Relaxed surfaces of BiNaLiCs (P-3m1)

Miller indices refer to the conventional cell with roughly a = 5.2 Å, c = 11.9 Å. A slab's termination, or an adsorbate's site, needn't be the most stable one. Unless it was free, the lattice is the bulk crystal's, which may come from another functional.

A (0001) slab (2 Bi, 2 Cs, 2 Li and 2 Na atoms), relaxed in r2SCAN+rVV10:
8
Lattice="5.2202 0 0 -2.6101 4.5208 0 0 0 25.6626" pbc="T T F"
Cs 0 3.014 8.119
Bi 2.61 1.507 10.459
Li 0 0 10.686
Na 0 3.014 11.946
Na 2.61 1.507 13.716
Li 0 0 14.976
Bi 0 3.014 15.204
Cs 2.61 1.507 17.544

A (10-11) slab (6 Bi, 6 Cs, 6 Li and 6 Na atoms), relaxed in r2SCAN+rVV10:
24
Lattice="5.2202 0 0 2.6101 12.7065 0 0 0 29.541" pbc="T T F"
Cs 2.61 6.499 8.138
Li 2.61 0.35 9.686
Na 2.61 10.082 9.788
Bi 5.22 8.082 10.358
Bi 5.22 0.34 10.822
Cs 5.22 4.623 11.917
Li 2.61 7.603 11.866
Na 5.22 10.928 11.867
Cs 2.61 1.871 13.006
Li 2.61 11.741 13.674
Na 5.22 8.103 13.774
Bi 2.61 6.09 14.444
Bi 5.22 11.281 15.097
Na 2.61 9.268 15.767
Li 5.22 5.63 15.867
Cs 2.61 2.793 16.535
Cs 5.22 0.042 17.624
Na 2.61 6.442 17.674
Li 5.22 9.768 17.675
Bi 5.22 4.324 18.719
Bi 2.61 9.288 19.183
Na 5.22 7.289 19.753
Li 2.61 4.314 19.855
Cs 5.22 10.872 21.403

A (10-11) slab (10 Bi, 10 Cs, 10 Li and 10 Na atoms), relaxed in r2SCAN+rVV10:
40
Lattice="5.2202 0 0 2.6101 12.7065 0 0 0 37.991" pbc="T T F"
Cs 2.61 6.326 8.196
Li 2.61 0.416 9.686
Na 2.61 10.022 9.726
Bi 5.22 8.005 10.342
Bi 5.22 0.316 10.802
Na 5.22 10.886 11.746
Li 2.61 7.568 11.875
Cs 5.22 4.589 12.024
Cs 2.61 1.804 13.097
Li 2.61 11.58 13.504
Na 5.22 8.068 13.73
Bi 2.61 6.098 14.522
Bi 5.22 11.156 14.961
Na 2.61 9.17 15.741
Li 5.22 5.789 16.005
Cs 2.61 3.004 16.724
Cs 5.22 0.016 17.154
Li 5.22 9.814 17.645
Na 2.61 6.541 17.934
Bi 5.22 4.618 18.851
Bi 2.61 9.536 19.14
Na 5.22 7.613 20.057
Li 2.61 4.34 20.346
Cs 5.22 1.431 20.837
Cs 5.22 11.15 21.267
Li 2.61 8.365 21.986
Na 5.22 4.984 22.25
Bi 2.61 2.998 23.03
Bi 5.22 8.056 23.469
Na 2.61 6.086 24.261
Li 5.22 2.574 24.487
Cs 5.22 12.35 24.894
Cs 2.61 9.565 25.967
Li 5.22 6.586 26.116
Na 2.61 3.268 26.245
Bi 5.22 1.131 27.189
Bi 2.61 6.149 27.649
Li 2.61 1.031 28.305
Na 5.22 4.132 28.265
Cs 5.22 7.828 29.795

A (01-11) slab (6 Bi, 6 Cs, 6 Li and 6 Na atoms), relaxed in r2SCAN+rVV10:
24
Lattice="5.2202 0 0 -2.6101 12.7065 0 0 0 30.574" pbc="T T F"
Li 0 1.574 8.718
Bi 2.61 2.424 9.559
Cs 0 5.109 9.58
Na 0 12.488 11.076
Cs 0 8.876 11.578
Na 0 1.805 11.718
Li 2.61 3.666 12.275
Bi 2.61 11.333 12.781
Bi 0 4.435 13.585
Cs 2.61 7.151 14.135
Li 0 12.05 14.186
Na 0 1.268 15.046
Na 2.61 3.558 15.528
Li 0 5.482 16.388
Cs 2.61 10.381 16.439
Bi 2.61 0.39 16.989
Bi 2.61 6.199 17.793
Li 0 1.159 18.299
Na 2.61 3.02 18.856
Cs 0 8.656 18.996
Na 0 5.044 19.498
Bi 0 2.402 21.015
Cs 0 12.423 20.994
Li 2.61 3.252 21.856

A (01-11) slab (10 Bi, 10 Cs, 10 Li and 10 Na atoms), relaxed in r2SCAN+rVV10:
40
Lattice="5.2202 0 0 -2.6101 12.7065 0 0 0 39.024" pbc="T T F"
Li 0 1.65 8.683
Bi 2.61 2.473 9.567
Cs 0 5.165 9.616
Na 0 12.46 10.962
Na 0 1.841 11.679
Cs 0 8.816 11.698
Li 2.61 3.704 12.312
Bi 2.61 11.352 12.735
Bi 0 4.478 13.62
Li 0 12.134 14.081
Cs 2.61 7.123 14.326
Na 0 1.35 14.931
Na 2.61 3.55 15.589
Cs 2.61 10.527 16.391
Li 0 5.247 16.586
Bi 2.61 0.523 16.852
Bi 2.61 5.979 17.937
Li 0 1.284 18.179
Cs 0 8.594 18.58
Na 2.61 2.974 19.12
Na 0 5.069 19.904
Cs 0 12.155 20.444
Li 2.61 6.758 20.845
Bi 0 2.063 21.087
Bi 0 7.52 22.172
Li 2.61 2.795 22.438
Cs 2.61 10.221 22.633
Na 0 4.493 23.435
Na 2.61 6.693 24.093
Cs 0 0.919 24.698
Li 0 8.615 24.943
Bi 2.61 3.564 25.404
Bi 2.61 9.397 26.289
Li 0 4.338 26.712
Na 2.61 6.201 27.345
Cs 0 11.933 27.326
Na 0 8.289 28.061
Cs 2.61 2.877 29.408
Bi 0 5.57 29.457
Li 2.61 6.392 30.341

A (30-31) slab (18 Bi, 18 Cs, 18 Li and 18 Na atoms), relaxed in r2SCAN+rVV10:
72
Lattice="5.2202 0 0 2.6101 35.911 0 0 0 32.287" pbc="T T F"
Cs 5.22 31.601 8.681
Li 5.22 2.462 8.904
Na 5.22 35.421 9.603
Cs 2.61 6.887 9.783
Li 5.22 13.446 9.928
Bi 2.61 2.627 10.034
Bi 2.61 33.556 10.577
Na 2.61 10.533 11.041
Bi 2.61 13.692 11.066
Cs 2.61 19.204 11.102
Na 5.22 0.756 11.421
Li 5.22 25.783 11.603
Cs 5.22 4.573 11.932
Bi 5.22 8.717 12.132
Li 5.22 33.404 12.15
Na 2.61 22.876 12.359
Na 5.22 11.999 12.599
Cs 5.22 15.923 12.632
Bi 2.61 25.993 12.727
Cs 2.61 30.503 12.845
Li 2.61 1.823 12.991
Bi 5.22 20.971 13.281
Li 2.61 8.75 13.659
Na 2.61 34.284 13.901
Li 2.61 13.273 14.036
Na 5.22 24.169 14.18
Bi 5.22 1.67 14.52
Cs 5.22 28.011 14.51
Li 2.61 20.871 14.841
Bi 5.22 32.473 15.014
Cs 5.22 6.349 15.179
Na 5.22 10.08 15.33
Bi 5.22 13.371 15.557
Na 5.22 35.814 15.631
Li 2.61 25.399 15.788
Cs 5.22 18.21 15.878
Cs 2.61 3.644 16.409
Li 2.61 32.366 16.499
Bi 2.61 8.483 16.73
Na 5.22 21.951 16.656
Na 2.61 11.774 16.957
Cs 2.61 15.505 17.108
Bi 5.22 25.292 17.273
Li 5.22 0.983 17.446
Bi 2.61 20.184 17.767
Cs 5.22 29.754 17.777
Na 5.22 33.596 18.107
Li 5.22 8.581 18.251
Na 2.61 23.481 18.386
Li 5.22 13.104 18.628
Bi 2.61 0.883 19.006
Li 5.22 20.031 19.296
Cs 2.61 27.262 19.442
Bi 2.61 31.772 19.56
Cs 2.61 5.931 19.655
Na 2.61 9.855 19.688
Na 2.61 34.889 19.928
Li 5.22 24.361 20.137
Bi 2.61 13.137 20.155
Cs 2.61 17.281 20.355
Li 5.22 31.982 20.684
Na 2.61 21.098 20.866
Cs 5.22 2.65 21.186
Bi 5.22 8.162 21.221
Na 5.22 11.321 21.246
Bi 2.61 24.209 21.71
Bi 5.22 19.227 22.254
Li 2.61 8.408 22.359
Cs 5.22 14.967 22.504
Na 5.22 22.344 22.684
Li 2.61 19.392 23.383
Cs 5.22 26.164 23.606

A (30-31) slab (26 Bi, 26 Cs, 26 Li and 26 Na atoms), relaxed in r2SCAN+rVV10:
104
Lattice="5.2202 0 0 2.6101 35.911 0 0 0 38.2668" pbc="T T F"
Cs 5.22 31.787 8.572
Li 5.22 2.692 8.813
Na 5.22 35.611 9.507
Cs 2.61 7.139 9.822
Bi 2.61 2.83 9.948
Li 5.22 13.771 10.186
Bi 2.61 33.727 10.481
Cs 2.61 18.651 11.103
Na 2.61 10.794 11.177
Na 5.22 0.943 11.306
Bi 2.61 13.967 11.323
Li 5.22 25.382 11.358
Cs 5.22 4.748 11.873
Li 5.22 33.592 12.051
Bi 5.22 8.924 12.209
Na 2.61 22.388 12.285
Bi 2.61 25.561 12.488
Na 5.22 12.19 12.795
Cs 2.61 30.724 12.847
Li 2.61 1.971 12.897
Cs 5.22 16.08 13.049
Bi 5.22 20.514 13.332
Li 2.61 8.906 13.739
Na 2.61 34.488 13.777
Na 5.22 23.799 13.941
Cs 5.22 27.728 14.204
Li 2.61 13.396 14.305
Bi 5.22 1.829 14.415
Li 2.61 20.536 14.881
Bi 5.22 32.706 14.922
Cs 5.22 6.454 15.173
Na 5.22 10.148 15.445
Li 2.61 25.025 15.452
Na 2.61 0.037 15.555
Bi 5.22 13.404 15.826
Cs 2.61 3.764 16.295
Cs 5.22 18.066 16.265
Li 2.61 32.689 16.448
Na 5.22 21.776 16.585
Bi 2.61 8.516 16.829
Bi 5.22 25.05 16.963
Na 2.61 11.721 17.138
Li 5.22 1.042 17.325
Cs 2.61 15.454 17.544
Cs 5.22 30.026 17.56
Bi 2.61 20.154 17.942
Na 5.22 33.759 18.196
Na 2.61 23.367 18.272
Li 5.22 8.621 18.352
Cs 2.61 27.141 18.675
Bi 2.61 1.036 18.849
Li 5.22 12.807 18.791
Bi 2.61 32.03 19.417
Li 5.22 20.258 19.476
Cs 2.61 5.924 19.592
Li 5.22 24.444 19.915
Na 2.61 9.698 19.995
Na 2.61 35.217 20.071
Bi 2.61 12.912 20.325
Cs 5.22 3.039 20.706
Cs 2.61 17.612 20.723
Li 5.22 32.024 20.941
Na 2.61 21.345 21.129
Bi 5.22 8.015 21.304
Bi 2.61 24.549 21.438
Na 5.22 11.289 21.682
Li 2.61 0.377 21.819
Cs 5.22 15 22.001
Cs 2.61 29.302 21.972
Bi 5.22 19.661 22.441
Na 2.61 33.028 22.711
Li 2.61 8.04 22.815
Na 5.22 22.918 22.822
Cs 5.22 26.612 23.094
Bi 5.22 0.36 23.345
Li 2.61 12.529 23.386
Bi 5.22 31.236 23.852
Li 2.61 19.669 23.962
Cs 5.22 5.337 24.063
Na 5.22 9.267 24.326
Li 2.61 24.159 24.528
Na 5.22 34.488 24.49
Bi 5.22 12.551 24.935
Cs 5.22 16.986 25.218
Cs 2.61 2.342 25.42
Li 2.61 31.094 25.37
Na 5.22 20.875 25.472
Bi 2.61 7.505 25.779
Na 2.61 10.677 25.982
Bi 5.22 24.141 26.058
Li 2.61 35.384 26.215
Cs 5.22 28.317 26.394
Li 5.22 7.684 26.909
Bi 2.61 19.099 26.944
Na 5.22 32.123 26.961
Na 2.61 22.272 27.089
Cs 2.61 14.414 27.164
Bi 5.22 35.249 27.786
Li 5.22 19.294 28.081
Bi 2.61 30.235 28.319
Cs 2.61 25.926 28.445
Na 2.61 33.366 28.76
Li 5.22 30.373 29.454
Cs 5.22 1.278 29.695

A (30-32) slab (26 Bi, 26 Cs, 26 Li and 26 Na atoms), relaxed in r2SCAN+rVV10:
104
Lattice="5.2202 0 0 0 36.7548 0 0 0 37.6517" pbc="T T F"
Cs 2.61 32.424 8.041
Li 0 2.483 9.06
Cs 0 19.451 9.388
Na 2.61 36.153 9.375
Bi 0 34.17 10.129
Bi 2.61 2.471 10.197
Li 2.61 26.316 10.183
Na 0 23.227 10.597
Cs 2.61 6.791 10.664
Na 0 0.416 11.301
Bi 0 26.327 11.307
Bi 2.61 21.263 11.417
Li 2.61 33.837 11.678
Li 0 13.31 11.799
Cs 0 30.869 12.077
Cs 0 4.133 12.363
Na 2.61 10.281 12.394
Na 2.61 24.309 12.476
Bi 2.61 13.401 12.935
Li 2.61 1.239 12.988
Li 0 20.983 12.979
Bi 0 8.319 13.206
Cs 2.61 28.088 13.41
Cs 2.61 18.035 13.475
Na 0 34.497 13.485
Li 0 25.195 14.134
Na 0 11.478 14.212
Bi 2.61 32.589 14.434
Bi 0 0.912 14.48
Li 2.61 8.145 14.731
Na 2.61 21.708 14.763
Cs 0 15.313 14.88
Na 2.61 35.76 15.4
Bi 2.61 24.926 15.625
Cs 0 5.541 15.844
Bi 0 19.827 15.777
Li 2.61 12.522 15.878
Li 0 32.421 15.941
Cs 2.61 2.654 16.521
Na 0 9.195 16.593
Na 0 23.029 16.621
Cs 2.61 29.713 16.897
Li 2.61 19.682 17.286
Li 0 36.569 17.26
Bi 0 12.384 17.384
Cs 0 26.741 17.617
Bi 2.61 7.428 17.725
Na 2.61 33.346 17.805
Cs 0 16.982 18.298
Li 2.61 23.884 18.412
Na 2.61 10.561 18.521
Bi 2.61 36.428 18.777
Bi 0 31.521 18.875
Na 0 20.633 19.131
Li 0 7.31 19.24
Cs 2.61 14.212 19.354
Na 0 34.603 19.847
Bi 0 23.767 19.927
Cs 2.61 4.454 20.035
Bi 2.61 18.81 20.268
Li 0 11.512 20.366
Li 2.61 31.38 20.392
Cs 0 1.481 20.755
Na 2.61 8.165 21.031
Na 2.61 22 21.058
Cs 0 28.54 21.13
Li 2.61 35.528 21.711
Li 0 18.672 21.774
Cs 2.61 25.654 21.807
Bi 2.61 11.367 21.875
Bi 0 6.268 22.027
Na 0 32.189 22.252
Cs 2.61 15.881 22.772
Na 0 9.486 22.889
Li 0 23.049 22.92
Bi 2.61 30.282 23.171
Bi 0 35.36 23.218
Na 2.61 19.716 23.44
Li 2.61 5.999 23.517
Cs 0 3.107 24.242
Cs 0 13.159 24.177
Na 2.61 33.452 24.166
Bi 2.61 22.875 24.446
Li 2.61 10.211 24.672
Bi 0 17.794 24.717
Li 0 29.955 24.663
Na 0 6.886 25.176
Na 0 20.914 25.258
Cs 2.61 27.061 25.289
Cs 2.61 0.325 25.575
Li 2.61 17.884 25.853
Li 0 34.112 25.973
Bi 0 9.931 26.235
Bi 2.61 4.867 26.344
Na 2.61 30.778 26.351
Cs 0 24.403 26.988
Na 2.61 7.967 27.054
Li 0 4.878 27.468
Bi 0 28.723 27.455
Bi 2.61 33.779 27.523
Cs 2.61 11.743 28.264
Na 0 31.796 28.276
Li 2.61 28.711 28.591
Cs 0 35.525 29.61

A (03-32) slab (18 Bi, 18 Cs, 18 Li and 18 Na atoms), relaxed in r2SCAN+rVV10:
72
Lattice="5.2202 0 0 0 36.7548 0 0 0 33.4972" pbc="T T F"
Li 0 1.613 8.703
Bi 2.61 2.322 9.686
Cs 0 4.993 10.029
Li 2.61 13.913 10.136
Na 2.61 36.149 10.641
Cs 2.61 32.316 10.715
Bi 0 14.665 11.053
Cs 2.61 17.372 11.315
Li 0 27.651 11.486
Na 0 1.414 11.678
Bi 0 34.833 12.242
Na 0 11.91 12.39
Li 2.61 3.255 12.538
Bi 2.61 28.223 12.474
Cs 0 8.26 12.631
Na 2.61 13.886 13.15
Na 2.61 25.23 13.392
Cs 2.61 21.48 13.533
Cs 0 30.771 13.464
Li 2.61 35.438 13.647
Li 0 15.698 13.844
Bi 0 3.875 13.949
Bi 2.61 10.643 14.038
Na 0 27.019 14.479
Na 0 0.574 14.796
Bi 0 23.779 14.974
Cs 2.61 6.428 15.071
Bi 2.61 16.396 15.194
Li 0 11.269 15.463
Li 2.61 28.586 15.485
Na 2.61 2.696 15.732
Cs 0 19.086 15.831
Cs 0 33.714 15.817
Na 2.61 13.153 16.419
Li 2.61 24.268 16.51
Bi 2.61 36.263 16.568
Bi 0 29.073 16.929
Li 0 4.313 16.987
Na 0 15.428 17.078
Cs 2.61 9.495 17.666
Cs 2.61 31.622 17.68
Na 0 25.885 17.765
Li 2.61 17.312 18.034
Li 0 36.75 18.012
Bi 0 12.185 18.303
Cs 0 22.153 18.426
Bi 2.61 4.802 18.523
Na 2.61 28.007 18.701
Na 2.61 1.562 19.018
Bi 0 17.938 19.46
Bi 2.61 24.706 19.549
Li 2.61 12.883 19.653
Li 0 29.898 19.851
Cs 0 7.101 19.964
Cs 2.61 34.565 20.033
Na 0 3.351 20.105
Na 0 14.695 20.348
Cs 2.61 20.321 20.866
Bi 0 0.358 21.023
Li 0 25.326 20.959
Na 2.61 16.671 21.107
Bi 2.61 30.503 21.255
Na 2.61 27.167 21.819
Li 2.61 0.93 22.011
Cs 0 11.209 22.182
Bi 2.61 13.916 22.444
Cs 0 33.02 22.782
Na 0 29.187 22.856
Li 0 14.668 23.361
Cs 2.61 23.588 23.468
Bi 0 26.259 23.811
Li 2.61 26.968 24.794

A (03-32) slab (26 Bi, 26 Cs, 26 Li and 26 Na atoms), relaxed in r2SCAN+rVV10:
104
Lattice="5.2202 0 0 0 36.7548 0 0 0 39.3397" pbc="T T F"
Li 0 1.204 8.709
Bi 2.61 1.927 9.665
Li 2.61 14.505 9.833
Cs 0 4.627 9.966
Bi 0 15.177 10.835
Na 2.61 35.842 10.863
Cs 2.61 32.056 10.981
Cs 2.61 17.85 11.277
Na 0 1.105 11.703
Na 0 12.254 11.791
Li 0 27.625 11.791
Cs 0 8.492 12.203
Li 2.61 2.922 12.479
Bi 0 34.602 12.526
Na 2.61 14.249 12.82
Bi 2.61 28.18 12.788
Bi 2.61 10.937 13.431
Na 2.61 25.18 13.636
Li 0 16.017 13.709
Bi 0 3.617 13.844
Cs 2.61 21.404 13.782
Cs 0 30.731 13.824
Li 2.61 35.241 13.909
Cs 2.61 6.22 14.666
Na 0 26.988 14.767
Na 0 0.406 14.897
Li 0 11.56 14.857
Bi 2.61 16.633 15.108
Bi 0 23.728 15.221
Na 2.61 2.564 15.734
Li 2.61 28.562 15.826
Na 2.61 13.347 15.957
Cs 0 19.173 16.097
Cs 0 33.646 16.195
Li 2.61 24.231 16.727
Li 0 4.191 16.817
Bi 2.61 36.236 16.802
Na 0 15.473 16.93
Cs 2.61 9.633 16.955
Bi 0 29.029 17.265
Bi 0 12.298 17.732
Na 0 25.843 17.984
Li 2.61 17.091 18.142
Li 0 0.164 18.167
Bi 2.61 4.838 18.213
Cs 2.61 31.56 18.204
Cs 0 22.157 18.663
Cs 0 7.392 19
Na 2.61 27.85 19.046
Li 2.61 12.88 19.13
Na 2.61 1.763 19.221
Bi 0 17.647 19.587
Bi 2.61 24.668 19.752
Na 0 3.798 20.119
Li 0 29.436 20.21
Na 0 14.465 20.294
Cs 2.61 34.924 20.339
Cs 2.61 20.158 20.677
Bi 0 0.722 21.127
Cs 0 10.755 21.136
Li 2.61 5.397 21.173
Li 0 25.224 21.198
Na 2.61 16.473 21.355
Bi 2.61 30.017 21.608
Bi 2.61 13.286 22.075
Na 2.61 26.843 22.41
Cs 0 32.682 22.384
Li 2.61 1.37 22.523
Bi 0 6.079 22.538
Li 0 18.084 22.613
Cs 2.61 8.669 23.145
Cs 2.61 23.143 23.242
Na 0 28.969 23.383
Li 0 13.754 23.514
Na 0 2.997 23.606
Bi 2.61 18.587 24.119
Bi 0 25.682 24.232
Na 2.61 5.155 24.443
Li 2.61 30.755 24.482
Na 2.61 15.327 24.572
Cs 0 36.096 24.673
Li 0 7.074 25.431
Bi 2.61 1.943 25.496
Cs 2.61 11.585 25.516
Cs 0 20.911 25.558
Li 2.61 26.298 25.631
Na 0 17.136 25.704
Bi 0 31.378 25.909
Na 0 28.066 26.52
Bi 0 14.135 26.551
Bi 2.61 7.714 26.814
Li 0 2.638 26.861
Cs 2.61 33.823 27.137
Li 2.61 14.69 27.548
Na 2.61 30.061 27.548
Na 2.61 4.455 27.636
Cs 0 24.465 28.063
Cs 0 10.259 28.359
Na 0 6.473 28.476
Bi 2.61 27.138 28.504
Cs 2.61 0.934 29.374
Li 0 27.811 29.507
Bi 0 3.633 29.675
Li 2.61 4.357 30.631

A (03-34) slab (20 Bi, 20 Cs, 20 Li and 20 Na atoms), relaxed in r2SCAN+rVV10:
80
Lattice="5.2202 0 0 0 39.9521 0 0 0 34.4372" pbc="T T F"
Li 0 1.534 8.777
Cs 0 5.129 9.547
Bi 2.61 2.37 9.606
Li 2.61 28.831 10.161
Cs 2.61 32.436 10.618
Bi 0 29.777 10.897
Na 2.61 39.786 11.327
Li 0 16.302 11.363
Na 0 1.866 11.766
Cs 0 19.901 11.861
Bi 2.61 17.233 12.109
Li 2.61 3.659 12.265
Cs 2.61 36.26 12.282
Na 0 27.319 12.689
Na 2.61 29.393 13.115
Bi 0 38.826 13.204
Cs 2.61 7.265 13.405
Bi 0 4.577 13.491
Cs 0 23.785 13.511
Li 0 31.295 13.478
Na 2.61 14.755 13.878
Na 0 16.833 14.328
Bi 2.61 26.345 14.49
Li 2.61 39.726 14.5
Li 2.61 18.737 14.695
Bi 2.61 32.184 14.711
Cs 2.61 11.226 14.776
Cs 0 34.938 15.01
Na 0 1.731 15.15
Na 2.61 4.042 15.516
Bi 0 13.793 15.696
Li 0 27.191 15.821
Bi 0 19.628 15.925
Li 0 6.037 16.084
Cs 2.61 22.376 16.216
Na 2.61 29.189 16.484
Na 0 31.504 16.733
Li 2.61 14.649 17.026
Cs 0 38.356 16.959
Bi 2.61 1.157 17.21
Bi 2.61 7.028 17.228
Li 2.61 33.488 17.411
Cs 0 9.781 17.478
Na 0 16.633 17.704
Na 2.61 18.948 17.953
Cs 2.61 25.761 18.221
Li 0 2.148 18.353
Bi 0 28.509 18.512
Li 0 20.946 18.616
Bi 0 34.344 18.741
Na 2.61 4.143 18.921
Na 0 6.454 19.287
Cs 0 13.199 19.427
Bi 2.61 15.953 19.726
Li 2.61 29.4 19.742
Cs 2.61 36.911 19.661
Li 2.61 8.411 19.937
Bi 2.61 21.792 19.948
Na 0 31.304 20.109
Na 2.61 33.382 20.559
Bi 0 3.608 20.946
Cs 0 24.352 20.926
Cs 2.61 0.92 21.032
Li 0 16.842 20.959
Bi 0 9.311 21.233
Na 2.61 18.744 21.322
Na 0 20.818 21.749
Li 2.61 4.525 22.172
Cs 2.61 11.877 22.155
Bi 2.61 30.904 22.329
Cs 0 28.236 22.577
Na 0 6.318 22.671
Na 2.61 8.351 23.111
Li 0 31.835 23.074
Bi 0 18.36 23.541
Cs 2.61 15.701 23.819
Li 2.61 19.306 24.277
Bi 2.61 5.815 24.831
Cs 0 3.056 24.89
Li 0 6.651 25.66

A (03-34) slab (28 Bi, 28 Cs, 28 Li and 28 Na atoms), relaxed in r2SCAN+rVV10:
112
Lattice="5.2202 0 0 0 39.9521 0 0 0 39.8122" pbc="T T F"
Li 0 1.633 8.66
Bi 2.61 2.45 9.515
Cs 0 5.224 9.455
Li 2.61 28.882 10.144
Cs 2.61 32.475 10.68
Bi 0 29.804 10.923
Na 2.61 39.796 11.15
Li 0 16.37 11.381
Na 0 1.944 11.646
Cs 0 19.957 11.951
Li 2.61 3.767 12.163
Bi 2.61 17.281 12.165
Cs 2.61 36.256 12.364
Na 0 27.264 12.61
Na 2.61 29.404 13.101
Bi 0 38.882 13.081
Bi 0 4.7 13.385
Cs 2.61 7.373 13.42
Li 0 31.314 13.532
Cs 0 23.73 13.697
Na 2.61 14.719 13.823
Na 0 16.858 14.343
Li 2.61 39.829 14.315
Bi 2.61 26.349 14.48
Li 2.61 18.766 14.788
Bi 2.61 32.214 14.753
Na 0 1.843 14.966
Cs 2.61 11.188 14.952
Cs 0 34.912 15.183
Na 2.61 4.134 15.408
Bi 0 13.801 15.692
Li 0 27.275 15.745
Bi 0 19.656 16.014
Li 0 6.049 16.078
Na 2.61 29.273 16.405
Cs 2.61 22.35 16.472
Na 0 31.497 16.824
Cs 0 38.517 16.816
Bi 2.61 1.277 16.975
Li 2.61 14.72 16.965
Bi 2.61 6.985 17.277
Li 2.61 33.265 17.629
Cs 0 9.685 17.697
Na 0 16.693 17.653
Na 2.61 18.907 18.084
Li 0 2.229 18.169
Cs 2.61 25.934 18.187
Bi 0 28.631 18.409
Na 2.61 4.082 18.874
Li 0 20.668 18.883
Bi 0 34.121 18.897
Cs 2.61 36.829 19.164
Na 0 6.278 19.367
Cs 0 13.322 19.391
Bi 2.61 16.034 19.643
Li 2.61 29.508 19.68
Li 2.61 8.04 20.132
Bi 2.61 21.514 20.17
Cs 0 24.226 20.422
Na 0 31.27 20.445
Cs 2.61 0.719 20.648
Bi 0 3.427 20.915
Li 0 16.88 20.929
Na 2.61 33.466 20.938
Bi 0 8.917 21.403
Cs 2.61 11.614 21.625
Li 0 35.319 21.643
Na 2.61 18.641 21.728
Cs 0 27.863 22.115
Li 2.61 4.283 22.183
Na 0 20.855 22.159
Bi 2.61 30.563 22.535
Li 2.61 22.828 22.847
Bi 2.61 36.271 22.837
Na 0 6.051 22.988
Cs 0 38.983 22.996
Cs 2.61 15.198 23.34
Na 2.61 8.275 23.407
Li 0 31.499 23.734
Bi 0 17.892 23.798
Li 0 10.273 24.067
Bi 0 23.747 24.12
Na 2.61 33.414 24.404
Cs 0 2.636 24.629
Na 0 35.705 24.846
Cs 2.61 26.36 24.86
Li 2.61 18.782 25.025
Bi 2.61 5.334 25.06
Bi 2.61 11.199 25.332
Na 0 20.69 25.469
Li 2.61 37.671 25.497
Na 2.61 22.829 25.989
Cs 0 13.818 26.115
Li 0 6.234 26.281
Cs 2.61 30.175 26.393
Bi 0 32.848 26.427
Na 2.61 8.144 26.711
Bi 0 38.618 26.731
Na 0 10.284 27.202
Cs 2.61 1.292 27.448
Bi 2.61 20.267 27.647
Li 2.61 33.781 27.65
Cs 0 17.591 27.861
Na 0 35.604 28.166
Li 0 21.177 28.432
Na 2.61 37.704 28.663
Bi 0 7.744 28.889
Cs 2.61 5.073 29.133
Li 2.61 8.666 29.669
Bi 2.61 35.098 30.298
Cs 0 32.324 30.357
Li 0 35.915 31.152

A (10-10) slab (6 Bi, 6 Cs, 6 Li and 6 Na atoms), relaxed in r2SCAN+rVV10:
24
Lattice="5.2202 0 0 0 11.8751 0 0 0 29.9425" pbc="T T F"
Li 0 2.176 8.631
Cs 2.61 7.354 9.081
Bi 2.61 2.486 9.746
Na 2.61 11.19 9.855
Bi 0 9.418 11.077
Cs 0 4.792 11.215
Na 0 0.872 11.383
Li 2.61 9.582 12.617
Li 2.61 2.254 12.752
Cs 0 7.21 14.188
Na 0 10.977 14.218
Bi 0 2.417 14.269
Na 2.61 0.899 15.725
Bi 2.61 9.458 15.674
Cs 2.61 4.665 15.754
Li 0 9.621 17.19
Li 0 2.293 17.326
Na 2.61 11.003 18.56
Cs 2.61 7.083 18.727
Bi 2.61 2.457 18.865
Na 0 0.685 20.088
Bi 0 9.389 20.197
Cs 0 4.521 20.861
Li 2.61 9.699 21.311

A (20-21) slab (12 Bi, 12 Cs, 12 Li and 12 Na atoms), relaxed in r2SCAN+rVV10:
48
Lattice="5.2202 0 0 2.6101 24.1767 0 0 0 31.1255" pbc="T T F"
Cs 5.22 19.726 8.134
Li 5.22 2.381 8.63
Na 5.22 23.513 9.218
Bi 2.61 2.461 9.772
Cs 2.61 7.072 10.079
Bi 2.61 21.585 10.117
Na 5.22 0.499 11.039
Li 5.22 13.617 10.953
Na 2.61 10.662 11.637
Cs 5.22 4.313 11.749
Li 5.22 21.367 11.684
Bi 2.61 13.785 12.085
Cs 2.61 18.427 12.297
Bi 5.22 8.718 12.483
Li 2.61 1.461 12.637
Na 5.22 11.924 13.473
Na 2.61 22.177 13.452
Cs 5.22 15.782 13.908
Li 2.61 8.571 14.014
Bi 5.22 1.255 14.158
Bi 5.22 20.326 14.517
Cs 5.22 5.97 15.118
Li 2.61 13.123 15.122
Na 5.22 23.641 15.247
Na 5.22 9.665 15.879
Cs 2.61 3.16 16.007
Li 2.61 20.183 16.004
Bi 5.22 12.98 16.609
Bi 2.61 7.874 16.968
Li 5.22 0.559 17.112
Cs 5.22 17.524 17.217
Na 2.61 11.13 17.674
Na 5.22 21.382 17.652
Li 5.22 7.669 18.489
Bi 2.61 0.411 18.642
Cs 2.61 14.879 18.829
Bi 2.61 19.522 19.04
Cs 2.61 4.817 19.376
Li 5.22 11.939 19.441
Na 2.61 22.644 19.488
Na 2.61 8.63 20.087
Li 5.22 19.689 20.173
Cs 5.22 2.058 21.046
Bi 2.61 11.721 21.008
Bi 5.22 6.668 21.353
Na 5.22 9.793 21.908
Li 2.61 6.749 22.495
Cs 5.22 13.58 22.991
